Relaxed structures from a DFT study of As on N's site next to interstitial H in GaN (P63mc)

They can include metastable forms and reference structures, such as a clean host or a free molecule. Learned potentials proposed many of the starting structures, and made any amorphous part.

A periodic cell (AsGa78HN77, charge +1), relaxed in HSE06:
157
Lattice="11.1469 -2.7582 5.178 -1.5924 -8.2745 10.356 6.3697 -5.5163 -10.356" pbc="T T T"
N 7.969 -6.452 -8.377
Ga 6.319 -7.391 -7.885
N 6.254 -7.457 -5.945
N 9.673 -7.46 -5.942
N 12.75 -7.355 -5.815
N 4.792 -4.597 -5.809
Ga 7.964 -6.902 -5.517
Ga 6.315 -9.27 -5.177
Ga 4.76 -6.439 -5.18
Ga 11.166 -6.44 -5.176
H 7.962 -5.05 -5.088
N 15.907 -9.182 -3.257
As 7.959 -6.407 -3.299
N 6.307 -9.272 -3.228
N 9.604 -9.272 -3.228
N 12.751 -9.2 -3.229
N 4.679 -6.442 -3.233
N 11.243 -6.44 -3.227
N 3.184 -3.675 -3.223
N 6.318 -3.572 -3.225
Ga 4.726 -10.172 -2.578
Ga 11.189 -10.168 -2.585
Ga 7.954 -10.106 -2.584
Ga 14.335 -10.118 -2.595
Ga 12.813 -7.362 -2.587
Ga 15.945 -7.356 -2.591
Ga 4.777 -4.597 -2.589
Ga 6.118 -7.494 -2.502
Ga 9.801 -7.493 -2.5
Ga 7.962 -4.27 -2.499
N 6.371 -12.87 -0.627
N 4.764 -10.124 -0.629
N 7.958 -10.106 -0.634
N 11.151 -10.124 -0.637
N 14.325 -10.117 -0.644
N 3.171 -7.36 -0.637
N 6.326 -7.383 -0.587
N 9.598 -7.379 -0.584
N 12.754 -7.358 -0.634
N 4.787 -4.606 -0.643
N 11.145 -4.599 -0.63
N 7.959 -4.549 -0.592
N 3.188 -1.841 -0.631
Ga 4.772 -11.958 0.002
Ga 11.147 -11.957 0.005
Ga 14.319 -11.956 0.001
Ga 7.964 -11.945 -0.005
Ga 6.358 -9.219 0.025
Ga 9.56 -9.218 0.023
Ga 12.734 -9.199 -0.003
Ga 4.751 -6.435 0.023
Ga 7.959 -6.439 -0.046
Ga 11.173 -6.429 0.027
Ga 14.333 -6.433 0.006
Ga 3.186 -3.697 -0.033
Ga 6.349 -3.658 0.021
Ga 1.598 -0.918 -0.009
N 9.578 -14.698 1.926
N 12.697 -9.195 1.944
N 7.958 -6.438 1.917
N 3.191 -3.716 1.913
N 11.138 -11.956 1.957
N 14.312 -11.963 1.954
N 4.789 -11.949 1.959
N 7.965 -11.949 1.955
N 3.181 -9.189 1.952
N 6.366 -9.203 1.965
N 9.545 -9.2 1.961
N 1.592 -6.439 1.953
N 4.772 -6.443 1.962
N 11.153 -6.428 1.966
N 6.36 -3.674 1.961
N 9.555 -3.686 1.968
Ga 6.378 -12.867 2.54
Ga 3.246 -1.883 2.475
Ga 9.553 -12.873 2.588
Ga 12.724 -12.88 2.591
Ga 4.769 -10.1 2.588
Ga 7.959 -10.105 2.591
Ga 11.127 -10.118 2.595
Ga 14.257 -10.123 2.591
Ga 3.18 -7.354 2.591
Ga 6.375 -7.356 2.574
Ga 9.549 -7.35 2.566
Ga 12.738 -7.361 2.58
Ga 1.594 -4.603 2.573
Ga 4.782 -4.611 2.585
Ga 7.956 -4.608 2.572
Ga 11.151 -4.594 2.597
Ga 6.377 -1.839 2.591
N 14.332 -15.627 4.539
N 9.547 -12.874 4.548
N 12.734 -12.874 4.543
N 6.373 -12.638 4.509
N 1.591 -10.112 4.544
N 7.981 -10.053 4.536
N 11.142 -10.117 4.545
N 4.756 -10.044 4.536
N 12.743 -7.368 4.525
N 3.175 -7.331 4.541
N 6.383 -7.348 4.527
N 9.557 -7.337 4.517
N 1.588 -4.584 4.539
N 4.81 -4.628 4.533
N 7.963 -4.598 4.524
N 11.154 -4.591 4.551
Ga 11.154 -6.445 5.14
Ga 9.544 -3.673 5.15
Ga 12.747 -14.709 5.179
Ga 11.154 -11.953 5.185
Ga 14.323 -11.954 5.181
Ga 4.703 -11.839 5.188
Ga 8.044 -11.844 5.192
Ga 3.159 -9.155 5.179
Ga 6.374 -9.169 5.176
Ga 9.574 -9.157 5.17
Ga 12.733 -9.199 5.18
Ga 4.792 -6.456 5.171
Ga 1.582 -6.432 5.18
Ga 7.968 -6.429 5.166
Ga 3.235 -3.759 5.18
Ga 6.383 -3.68 5.172
N 12.782 -14.704 7.131
N 11.15 -11.952 7.135
N 8.018 -11.854 7.135
N 3.152 -9.154 7.129
N 6.376 -9.181 7.129
N 9.582 -9.165 7.12
N 4.791 -6.465 7.121
N 11.153 -6.462 7.086
N 1.578 -6.423 7.13
N 7.97 -6.433 7.121
Ga 9.561 -12.871 7.777
Ga 12.743 -12.868 7.769
Ga 1.586 -10.11 7.766
Ga 11.151 -10.112 7.766
Ga 4.745 -10.027 7.772
Ga 7.998 -10.038 7.778
Ga -0.002 -7.358 7.769
Ga 6.383 -7.352 7.768
Ga 3.172 -7.327 7.763
Ga 9.56 -7.346 7.755
N 4.776 -10.099 9.717
N 7.957 -10.113 9.724
N 11.144 -10.113 9.72
N 6.365 -7.357 9.719
N 9.521 -7.387 9.707
N 3.182 -7.34 9.713
Ga 3.191 -9.176 10.336
Ga 11.146 -11.952 10.358
Ga 7.978 -11.942 10.385
Ga 6.369 -9.191 10.361
Ga 9.545 -9.214 10.362
N 11.144 -11.951 12.311
N 6.369 -9.199 12.31
N 9.539 -9.23 12.309
Ga 7.95 -10.127 12.949

A periodic cell (AsGa78HN77, charge -1), relaxed in HSE06:
157
Lattice="11.1469 -2.7582 5.178 -1.5924 -8.2745 10.356 6.3697 -5.5163 -10.356" pbc="T T T"
N 7.959 -6.435 -8.399
Ga 6.356 -7.357 -7.785
N 6.361 -7.353 -5.839
N 9.571 -7.36 -5.839
N 12.742 -7.346 -5.793
N 4.76 -4.605 -5.838
Ga 6.373 -9.184 -5.176
Ga 9.557 -9.185 -5.167
Ga 7.965 -6.46 -5.246
Ga 4.779 -6.434 -5.184
Ga 11.145 -6.432 -5.183
N 7.968 -6.477 -3.315
N 6.331 -3.654 -3.313
N 6.377 -9.18 -3.222
N 9.556 -9.201 -3.22
N 12.739 -9.195 -3.219
N 15.912 -9.199 -3.238
N 4.789 -6.431 -3.225
N 11.138 -6.446 -3.24
N 3.189 -3.683 -3.227
Ga 7.976 -4.587 -2.887
Ga 4.78 -10.079 -2.57
Ga 7.959 -10.114 -2.59
Ga 11.151 -10.117 -2.589
Ga 14.329 -10.121 -2.588
Ga 9.548 -7.357 -2.591
Ga 12.73 -7.354 -2.583
Ga 15.906 -7.363 -2.606
Ga 6.386 -7.344 -2.593
Ga 4.785 -4.591 -2.595
N 11.274 -4.669 -0.701
N 6.359 -12.871 -0.627
N 4.755 -10.121 -0.618
N 7.954 -10.12 -0.634
N 11.17 -10.138 -0.639
N 14.342 -10.122 -0.634
N 6.337 -7.418 -0.637
N 9.587 -7.447 -0.638
N 12.749 -7.376 -0.633
N 3.189 -7.349 -0.638
N 4.698 -4.589 -0.636
As 8.063 -4.536 -0.619
N 3.179 -1.839 -0.612
Ga 4.764 -11.957 0.004
Ga 11.156 -11.962 -0.006
Ga 14.344 -11.965 -0.001
Ga 7.945 -11.949 -0.002
Ga 9.582 -9.253 -0.002
Ga 6.344 -9.233 0.003
Ga 12.753 -9.204 -0.002
Ga 4.784 -6.429 0.005
Ga 11.147 -6.447 -0.013
Ga 14.325 -6.425 -0.004
Ga 3.126 -3.679 0.006
Ga 1.585 -0.918 0.004
Ga 7.968 -6.679 0.097
Ga 6.157 -3.551 0.099
N 11.154 -11.954 1.945
N 9.566 -9.205 1.95
N 1.608 -6.423 1.933
N 9.552 -14.701 1.952
N 4.768 -11.955 1.957
N 7.959 -11.948 1.951
N 14.331 -11.937 1.955
N 3.177 -9.187 1.951
N 6.361 -9.202 1.95
N 12.744 -9.191 1.952
N 7.952 -6.501 2.029
N 4.78 -6.434 1.961
N 11.142 -6.431 1.951
N 3.168 -3.68 1.956
N 6.307 -3.653 2.032
N 9.55 -3.68 2.107
Ga 6.365 -12.869 2.577
Ga 9.561 -12.866 2.572
Ga 12.748 -12.873 2.581
Ga 4.765 -10.111 2.576
Ga 7.963 -10.103 2.572
Ga 11.158 -10.119 2.585
Ga 14.338 -10.103 2.587
Ga 3.183 -7.351 2.589
Ga 6.348 -7.376 2.625
Ga 9.573 -7.368 2.615
Ga 12.736 -7.348 2.577
Ga 1.582 -4.596 2.598
Ga 4.744 -4.604 2.628
Ga 7.941 -4.61 2.575
Ga 11.169 -4.594 2.625
Ga 3.188 -1.841 2.574
Ga 6.37 -1.815 2.619
N 6.372 -12.866 4.529
N 9.574 -12.876 4.512
N 12.742 -12.868 4.534
N 4.78 -10.099 4.517
N 7.967 -10.09 4.512
N 11.152 -10.113 4.532
N 12.706 -7.356 4.531
N 3.206 -7.348 4.542
N 1.604 -4.575 4.546
N 7.94 -4.612 4.55
N 14.317 -15.621 4.577
N 1.619 -10.103 4.552
N 6.361 -7.362 4.566
N 9.554 -7.358 4.557
N 4.769 -4.602 4.571
N 11.149 -4.607 4.577
Ga 4.747 -11.937 5.111
Ga 7.995 -11.931 5.103
Ga 12.733 -14.696 5.195
Ga 11.155 -11.95 5.168
Ga 14.322 -11.943 5.181
Ga 3.194 -9.187 5.181
Ga 6.368 -9.202 5.175
Ga 9.561 -9.194 5.176
Ga 12.743 -9.19 5.167
Ga 1.62 -6.417 5.17
Ga 4.781 -6.439 5.199
Ga 7.957 -6.442 5.185
Ga 11.133 -6.441 5.194
Ga 6.367 -3.677 5.183
Ga 9.536 -3.686 5.158
N 8.017 -11.922 7.021
N 12.727 -14.7 7.141
N 11.159 -11.946 7.108
N 3.197 -9.188 7.133
N 6.364 -9.2 7.117
N 9.568 -9.19 7.114
N 1.591 -6.434 7.128
N 4.779 -6.441 7.144
N 7.962 -6.446 7.14
N 11.141 -6.441 7.139
Ga 9.562 -12.874 7.745
Ga 7.968 -10.11 7.748
Ga 11.164 -10.106 7.746
Ga 12.731 -12.861 7.785
Ga 1.624 -10.126 7.788
Ga 4.781 -10.118 7.765
Ga -0.009 -7.359 7.766
Ga 3.18 -7.353 7.767
Ga 6.372 -7.368 7.774
Ga 9.554 -7.367 7.785
N 11.226 -10.07 9.669
N 4.718 -10.039 9.719
N 7.967 -9.976 9.657
N 3.168 -7.324 9.719
N 6.369 -7.348 9.723
N 9.577 -7.343 9.732
Ga 6.367 -9.197 10.346
Ga 11.159 -11.912 10.381
Ga 9.598 -9.208 10.381
Ga 3.151 -9.145 10.36
Ga 8.354 -11.731 10.514
H 9.652 -10.981 11.118
N 6.372 -9.197 12.311
N 11.205 -11.977 12.365
N 9.561 -9.13 12.363
Ga 7.975 -10.095 12.982

A periodic cell (AsGa78HN77, charge +1), relaxed in DD-r2SCAN (18.4% exact exchange):
157
Lattice="11.0986 -2.7462 5.1569 -1.5855 -8.2385 10.3138 6.342 -5.4924 -10.3138" pbc="T T T"
N 7.935 -6.423 -8.341
Ga 6.292 -7.357 -7.848
N 6.23 -7.418 -5.917
N 9.629 -7.422 -5.913
N 12.696 -7.321 -5.788
N 4.771 -4.576 -5.783
Ga 7.929 -6.844 -5.495
Ga 6.29 -9.224 -5.153
Ga 4.739 -6.41 -5.156
Ga 11.118 -6.411 -5.151
H 7.928 -5.018 -5.042
As 7.925 -6.38 -3.281
N 6.28 -9.229 -3.212
N 9.562 -9.229 -3.211
N 12.696 -9.158 -3.213
N 15.838 -9.14 -3.241
N 4.658 -6.412 -3.216
N 11.194 -6.411 -3.211
N 3.171 -3.658 -3.207
N 6.292 -3.556 -3.21
Ga 4.706 -10.126 -2.565
Ga 7.92 -10.06 -2.57
Ga 11.141 -10.122 -2.571
Ga 14.273 -10.073 -2.581
Ga 12.757 -7.329 -2.573
Ga 15.876 -7.324 -2.577
Ga 4.756 -4.576 -2.576
Ga 6.092 -7.459 -2.487
Ga 9.758 -7.458 -2.486
Ga 7.928 -4.255 -2.483
N 6.344 -12.813 -0.621
N 4.744 -10.079 -0.623
N 7.924 -10.061 -0.628
N 11.102 -10.079 -0.631
N 14.262 -10.072 -0.638
N 3.158 -7.326 -0.63
N 6.299 -7.349 -0.58
N 9.556 -7.345 -0.577
N 12.699 -7.325 -0.628
N 4.767 -4.584 -0.638
N 11.097 -4.577 -0.624
N 7.925 -4.528 -0.584
N 3.175 -1.831 -0.626
Ga 4.751 -11.904 0.005
Ga 7.93 -11.892 -0.001
Ga 11.099 -11.904 0.009
Ga 14.257 -11.902 0.004
Ga 6.331 -9.177 0.029
Ga 9.519 -9.176 0.027
Ga 12.679 -9.157 0.001
Ga 4.731 -6.405 0.027
Ga 7.925 -6.409 -0.039
Ga 11.125 -6.399 0.031
Ga 14.27 -6.404 0.01
Ga 3.172 -3.679 -0.029
Ga 6.321 -3.64 0.025
Ga 1.591 -0.913 -0.006
N 9.537 -14.633 1.921
N 14.25 -11.91 1.95
N 12.642 -9.153 1.94
N 3.168 -9.148 1.948
N 1.586 -6.409 1.948
N 7.923 -6.409 1.914
N 3.177 -3.698 1.908
N 4.769 -11.896 1.955
N 7.931 -11.896 1.95
N 11.09 -11.902 1.952
N 6.339 -9.162 1.96
N 9.504 -9.158 1.957
N 4.752 -6.413 1.958
N 11.105 -6.399 1.962
N 6.333 -3.657 1.957
N 9.514 -3.669 1.964
Ga 6.351 -12.811 2.53
Ga 3.233 -1.873 2.47
Ga 9.513 -12.816 2.581
Ga 12.669 -12.823 2.584
Ga 4.749 -10.054 2.581
Ga 7.924 -10.06 2.585
Ga 11.079 -10.073 2.589
Ga 14.195 -10.078 2.584
Ga 3.166 -7.32 2.585
Ga 6.347 -7.322 2.568
Ga 9.508 -7.317 2.56
Ga 12.683 -7.327 2.574
Ga 1.587 -4.581 2.567
Ga 4.762 -4.589 2.579
Ga 7.922 -4.586 2.565
Ga 11.103 -4.572 2.59
Ga 6.35 -1.83 2.585
N 14.271 -15.557 4.524
N 9.506 -12.817 4.532
N 12.68 -12.817 4.528
N 6.345 -12.594 4.494
N 1.585 -10.067 4.529
N 11.094 -10.072 4.53
N 4.736 -10.001 4.521
N 7.945 -10.01 4.521
N 3.161 -7.298 4.526
N 6.355 -7.315 4.512
N 9.516 -7.304 4.502
N 12.688 -7.334 4.51
N 1.581 -4.562 4.524
N 4.787 -4.604 4.518
N 7.929 -4.577 4.509
N 11.105 -4.57 4.536
Ga 7.933 -6.4 5.149
Ga 11.106 -6.416 5.124
Ga 9.502 -3.656 5.132
Ga 12.692 -14.644 5.162
Ga 11.106 -11.9 5.168
Ga 14.261 -11.9 5.164
Ga 4.681 -11.788 5.169
Ga 8.01 -11.793 5.174
Ga 12.677 -9.157 5.163
Ga 3.145 -9.114 5.162
Ga 6.346 -9.128 5.159
Ga 9.533 -9.116 5.153
Ga 1.575 -6.402 5.162
Ga 4.771 -6.425 5.154
Ga 3.219 -3.736 5.162
Ga 6.355 -3.663 5.154
N 12.726 -14.638 7.105
N 11.102 -11.898 7.109
N 7.982 -11.803 7.109
N 3.139 -9.113 7.103
N 6.348 -9.14 7.104
N 9.54 -9.124 7.095
N 1.571 -6.393 7.104
N 4.77 -6.435 7.095
N 7.936 -6.404 7.095
N 11.105 -6.433 7.061
Ga 9.52 -12.814 7.749
Ga 12.688 -12.81 7.741
Ga 1.58 -10.064 7.738
Ga 11.102 -10.067 7.738
Ga 4.725 -9.983 7.744
Ga 7.963 -9.993 7.75
Ga -0.002 -7.324 7.742
Ga 3.159 -7.294 7.735
Ga 6.355 -7.319 7.74
Ga 9.519 -7.312 7.728
N 4.756 -10.054 9.681
N 7.923 -10.067 9.688
N 11.096 -10.068 9.683
N 9.481 -7.351 9.671
N 3.168 -7.307 9.677
N 6.338 -7.323 9.683
Ga 7.944 -11.888 10.347
Ga 11.098 -11.898 10.32
Ga 9.505 -9.171 10.323
Ga 3.178 -9.135 10.297
Ga 6.342 -9.149 10.322
N 11.096 -11.897 12.264
N 6.341 -9.157 12.263
N 9.498 -9.188 12.262
Ga 7.916 -10.082 12.9

A periodic cell (AsGa78HN77, charge -1), relaxed in DD-r2SCAN (18.4% exact exchange):
157
Lattice="11.0986 -2.7462 5.1569 -1.5855 -8.2385 10.3138 6.342 -5.4924 -10.3138" pbc="T T T"
N 7.926 -6.407 -8.364
Ga 6.33 -7.325 -7.751
N 6.335 -7.321 -5.814
N 9.532 -7.328 -5.814
N 12.688 -7.314 -5.769
N 4.741 -4.584 -5.813
Ga 6.347 -9.144 -5.153
Ga 4.761 -6.406 -5.161
Ga 7.933 -6.432 -5.223
Ga 11.098 -6.404 -5.16
Ga 9.518 -9.145 -5.144
N 7.936 -6.449 -3.3
N 6.306 -3.637 -3.299
N 9.516 -9.16 -3.206
N 12.686 -9.154 -3.205
N 15.845 -9.159 -3.223
N 6.351 -9.14 -3.208
N 4.77 -6.402 -3.211
N 11.092 -6.418 -3.226
N 3.177 -3.667 -3.212
Ga 7.944 -4.566 -2.872
Ga 7.926 -10.07 -2.578
Ga 11.104 -10.073 -2.576
Ga 14.269 -10.077 -2.575
Ga 4.761 -10.035 -2.558
Ga 6.361 -7.312 -2.581
Ga 9.509 -7.325 -2.579
Ga 12.677 -7.321 -2.57
Ga 15.839 -7.33 -2.593
Ga 4.766 -4.57 -2.583
N 11.227 -4.65 -0.698
N 6.333 -12.815 -0.622
N 4.736 -10.076 -0.615
N 7.921 -10.076 -0.63
N 11.124 -10.093 -0.636
N 14.282 -10.079 -0.631
N 6.312 -7.386 -0.633
N 9.548 -7.414 -0.635
N 3.178 -7.317 -0.635
N 12.697 -7.344 -0.629
N 4.679 -4.569 -0.633
As 8.027 -4.518 -0.616
N 3.167 -1.83 -0.609
Ga 4.745 -11.904 0.006
Ga 7.912 -11.896 0
Ga 11.109 -11.91 -0.004
Ga 14.284 -11.913 0.001
Ga 6.318 -9.193 0.004
Ga 9.542 -9.213 -0.001
Ga 12.7 -9.164 -0.001
Ga 4.766 -6.4 0.006
Ga 11.101 -6.419 -0.012
Ga 14.264 -6.396 -0.003
Ga 3.115 -3.662 0.007
Ga 1.58 -0.913 0.005
Ga 7.936 -6.648 0.098
Ga 6.134 -3.535 0.1
N 9.512 -14.636 1.946
N 4.749 -11.902 1.95
N 7.927 -11.896 1.944
N 11.108 -11.902 1.938
N 14.271 -11.885 1.948
N 6.335 -9.162 1.944
N 9.527 -9.164 1.943
N 12.69 -9.151 1.945
N 3.165 -9.147 1.945
N 1.604 -6.394 1.926
N 11.095 -6.403 1.943
N 3.156 -3.664 1.949
N 7.92 -6.472 2.022
N 4.762 -6.405 1.953
N 6.282 -3.637 2.026
N 9.511 -3.663 2.099
Ga 6.339 -12.813 2.568
Ga 9.522 -12.81 2.563
Ga 12.695 -12.817 2.572
Ga 4.746 -10.067 2.567
Ga 7.93 -10.059 2.563
Ga 11.111 -10.074 2.575
Ga 14.278 -10.059 2.578
Ga 3.172 -7.318 2.58
Ga 6.322 -7.343 2.616
Ga 9.534 -7.336 2.605
Ga 12.683 -7.316 2.568
Ga 1.578 -4.575 2.589
Ga 4.726 -4.583 2.619
Ga 7.909 -4.589 2.568
Ga 11.123 -4.574 2.617
Ga 3.176 -1.832 2.565
Ga 6.344 -1.806 2.61
N 6.346 -12.81 4.511
N 9.535 -12.819 4.494
N 12.689 -12.812 4.516
N 1.613 -10.058 4.535
N 4.761 -10.054 4.499
N 11.106 -10.069 4.515
N 7.934 -10.046 4.494
N 3.194 -7.316 4.524
N 6.336 -7.329 4.548
N 9.514 -7.325 4.539
N 12.653 -7.323 4.513
N 1.599 -4.555 4.529
N 7.907 -4.591 4.533
N 14.257 -15.552 4.56
N 4.751 -4.581 4.553
N 11.102 -4.586 4.56
Ga 4.729 -11.885 5.092
Ga 7.961 -11.879 5.083
Ga 11.108 -11.898 5.148
Ga 12.69 -9.149 5.147
Ga 9.497 -3.669 5.139
Ga 12.68 -14.632 5.176
Ga 14.262 -11.89 5.161
Ga 6.342 -9.161 5.155
Ga 9.522 -9.154 5.155
Ga 3.181 -9.146 5.161
Ga 1.616 -6.388 5.151
Ga 4.763 -6.41 5.179
Ga 7.925 -6.414 5.166
Ga 11.087 -6.413 5.175
Ga 6.342 -3.66 5.164
N 7.984 -11.87 6.994
N 12.673 -14.635 7.114
N 11.112 -11.893 7.08
N 6.338 -9.16 7.088
N 3.185 -9.148 7.105
N 9.528 -9.149 7.085
N 1.586 -6.405 7.1
N 4.76 -6.412 7.116
N 7.93 -6.418 7.112
N 11.094 -6.413 7.111
Ga 9.523 -12.817 7.715
Ga 4.762 -10.073 7.735
Ga 7.936 -10.066 7.717
Ga 11.118 -10.061 7.715
Ga -0.006 -7.326 7.738
Ga 3.168 -7.32 7.737
Ga 6.346 -7.335 7.744
Ga 12.678 -12.804 7.755
Ga 1.618 -10.081 7.758
Ga 9.515 -7.335 7.756
N 11.182 -10.025 9.629
N 7.933 -9.931 9.618
N 4.699 -9.994 9.681
N 3.156 -7.292 9.681
N 6.343 -7.315 9.685
N 9.538 -7.312 9.694
Ga 11.11 -11.857 10.341
Ga 6.341 -9.156 10.305
Ga 9.558 -9.171 10.341
Ga 3.139 -9.105 10.32
Ga 8.316 -11.681 10.47
H 9.609 -10.934 11.057
N 11.158 -11.924 12.317
N 6.347 -9.157 12.261
N 9.521 -9.09 12.315
Ga 7.942 -10.05 12.931

A periodic cell (AsGa78HN77, charge +1), relaxed in r2SCAN:
157
Lattice="11.1433 -2.7573 5.1844 -1.5919 -8.2718 10.3687 6.3676 -5.5145 -10.3687" pbc="T T T"
N 7.967 -6.446 -8.387
Ga 6.32 -7.385 -7.888
N 6.249 -7.456 -5.949
N 9.673 -7.46 -5.945
N 12.747 -7.351 -5.819
N 4.792 -4.594 -5.814
Ga 7.961 -6.922 -5.502
Ga 6.31 -9.27 -5.178
Ga 4.758 -6.435 -5.181
Ga 11.163 -6.435 -5.176
H 7.959 -5.068 -5.131
N 15.903 -9.177 -3.258
As 7.957 -6.401 -3.297
N 6.305 -9.267 -3.229
N 9.601 -9.268 -3.228
N 12.747 -9.195 -3.23
N 4.677 -6.437 -3.233
N 11.24 -6.436 -3.228
N 3.183 -3.672 -3.224
N 6.315 -3.568 -3.226
Ga 4.725 -10.167 -2.576
Ga 11.187 -10.163 -2.582
Ga 7.952 -10.101 -2.582
Ga 14.332 -10.113 -2.593
Ga 12.809 -7.358 -2.585
Ga 15.942 -7.352 -2.589
Ga 4.775 -4.593 -2.587
Ga 6.118 -7.488 -2.501
Ga 9.796 -7.487 -2.499
Ga 7.96 -4.267 -2.5
N 6.37 -12.863 -0.627
N 4.763 -10.118 -0.627
N 7.956 -10.1 -0.632
N 11.147 -10.119 -0.634
N 14.321 -10.112 -0.642
N 3.17 -7.356 -0.634
N 6.324 -7.378 -0.585
N 9.595 -7.374 -0.582
N 12.751 -7.354 -0.632
N 4.786 -4.603 -0.641
N 11.142 -4.596 -0.628
N 7.957 -4.546 -0.591
N 3.188 -1.838 -0.63
Ga 4.77 -11.952 0.006
Ga 11.144 -11.952 0.011
Ga 7.962 -11.939 0
Ga 14.313 -11.95 0.006
Ga 6.357 -9.214 0.03
Ga 9.557 -9.213 0.028
Ga 12.73 -9.194 0.003
Ga 4.75 -6.431 0.028
Ga 7.957 -6.435 -0.04
Ga 11.17 -6.425 0.031
Ga 14.329 -6.43 0.011
Ga 3.185 -3.693 -0.027
Ga 6.347 -3.655 0.026
Ga 1.598 -0.915 -0.004
N 9.575 -14.691 1.932
N 12.693 -9.19 1.95
N 7.955 -6.434 1.922
N 3.19 -3.713 1.918
N 14.307 -11.957 1.959
N 4.787 -11.942 1.961
N 7.964 -11.942 1.957
N 11.134 -11.95 1.962
N 3.18 -9.184 1.957
N 6.364 -9.198 1.97
N 9.542 -9.194 1.966
N 1.592 -6.435 1.958
N 4.771 -6.439 1.967
N 11.15 -6.424 1.971
N 6.359 -3.671 1.966
N 9.552 -3.683 1.973
Ga 6.376 -12.859 2.548
Ga 3.244 -1.879 2.485
Ga 9.549 -12.866 2.596
Ga 12.719 -12.874 2.6
Ga 4.768 -10.094 2.596
Ga 7.957 -10.1 2.599
Ga 11.123 -10.113 2.604
Ga 14.252 -10.118 2.599
Ga 6.373 -7.352 2.582
Ga 12.735 -7.356 2.589
Ga 3.179 -7.349 2.599
Ga 9.546 -7.345 2.574
Ga 1.594 -4.6 2.581
Ga 4.781 -4.608 2.593
Ga 7.954 -4.604 2.58
Ga 11.147 -4.59 2.605
Ga 6.375 -1.836 2.6
N 14.328 -15.62 4.547
N 6.371 -12.617 4.509
N 4.754 -10.037 4.544
N 7.979 -10.047 4.544
N 12.739 -7.364 4.533
N 3.174 -7.326 4.549
N 6.382 -7.344 4.535
N 9.555 -7.332 4.525
N 1.588 -4.581 4.548
N 4.811 -4.626 4.54
N 7.962 -4.595 4.532
N 9.543 -12.868 4.556
N 12.73 -12.868 4.551
N 1.591 -10.107 4.552
N 11.139 -10.112 4.554
N 11.15 -4.587 4.559
Ga 12.744 -14.702 5.191
Ga 11.15 -11.947 5.196
Ga 14.318 -11.948 5.192
Ga 4.702 -11.832 5.2
Ga 8.04 -11.838 5.204
Ga 3.158 -9.15 5.191
Ga 6.372 -9.164 5.188
Ga 9.572 -9.151 5.182
Ga 12.729 -9.194 5.191
Ga 4.792 -6.454 5.182
Ga 1.582 -6.429 5.191
Ga 7.966 -6.425 5.178
Ga 11.151 -6.44 5.152
Ga 3.237 -3.761 5.192
Ga 6.382 -3.677 5.184
Ga 9.542 -3.67 5.162
N 12.778 -14.697 7.142
N 11.147 -11.946 7.146
N 8.016 -11.848 7.147
N 6.374 -9.176 7.141
N 9.579 -9.16 7.132
N 3.151 -9.149 7.14
N 4.79 -6.461 7.133
N 11.151 -6.458 7.098
N 1.577 -6.419 7.141
N 7.968 -6.429 7.133
Ga 9.559 -12.865 7.792
Ga 12.739 -12.862 7.784
Ga 1.586 -10.104 7.78
Ga 11.147 -10.107 7.78
Ga 4.743 -10.022 7.787
Ga 7.995 -10.032 7.792
Ga -0.002 -7.353 7.784
Ga 3.171 -7.323 7.778
Ga 6.381 -7.348 7.783
Ga 9.558 -7.341 7.769
N 4.774 -10.093 9.732
N 7.953 -10.108 9.739
N 11.14 -10.109 9.734
N 6.363 -7.352 9.734
N 9.516 -7.385 9.721
N 3.181 -7.336 9.728
Ga 7.975 -11.937 10.402
Ga 11.143 -11.946 10.376
Ga 3.189 -9.171 10.354
Ga 6.367 -9.186 10.379
Ga 9.541 -9.21 10.38
N 11.141 -11.945 12.328
N 6.366 -9.194 12.328
N 9.535 -9.225 12.327
Ga 7.947 -10.122 12.969
